Relaxed structures from a DFT study of the Al-rich antiphase boundary on (1 0 0) with displacement vector 1/2[1 -1 0] in L12 Al3Sc

They can include metastable forms and reference structures, such as a clean host or a free molecule. Learned potentials proposed many of the starting structures, and made any amorphous part.

The faulted cell (Al34Sc10), relaxed in r2SCAN:
44
Lattice="4.0866 0 0.0027 0 4.0866 -0.0007 0.03 -0.0079 45.0463" pbc="T T T"
Sc 0 0 0
Al 2.043 2.043 0
Al 2.045 -0.001 2.046
Al 0.001 2.043 2.047
Al 2.046 2.042 4.099
Sc 0.003 4.085 4.09
Al 0.004 2.041 6.145
Al 2.047 4.085 6.139
Al 2.049 2.041 8.211
Sc 4.091 4.084 8.18
Al 0.008 2.04 10.279
Al 2.054 4.084 10.271
Al 2.063 2.039 12.242
Al 0.017 4.081 12.254
Al 0.022 2.038 14.311
Sc 2.066 4.081 14.343
Al 2.068 2.037 16.379
Al 0.024 4.081 16.385
Al 0.026 2.037 18.424
Sc 2.069 4.08 18.43
Al 2.071 2.036 20.476
Al 0.028 4.079 20.475
Al 0.03 2.035 22.523
Sc 2.073 4.079 22.522
Al 2.075 2.035 24.57
Al 0.032 4.078 24.568
Al 0.034 2.034 26.619
Sc 2.077 4.077 26.615
Al 2.079 2.033 28.667
Al 0.036 4.077 28.658
Al 0.038 2.033 30.733
Sc 2.081 4.076 30.703
Al 2.084 2.032 32.804
Al 0.043 4.076 32.789
Al 0.052 2.03 34.764
Al 2.093 4.074 34.775
Al 2.098 2.03 36.836
Sc 0.055 4.073 36.865
Al 0.056 2.029 38.899
Al 2.1 4.073 38.907
Al 2.101 2.029 40.947
Sc 0.057 4.072 40.953
Al 0.059 2.028 42.997
Al 2.102 4.071 43
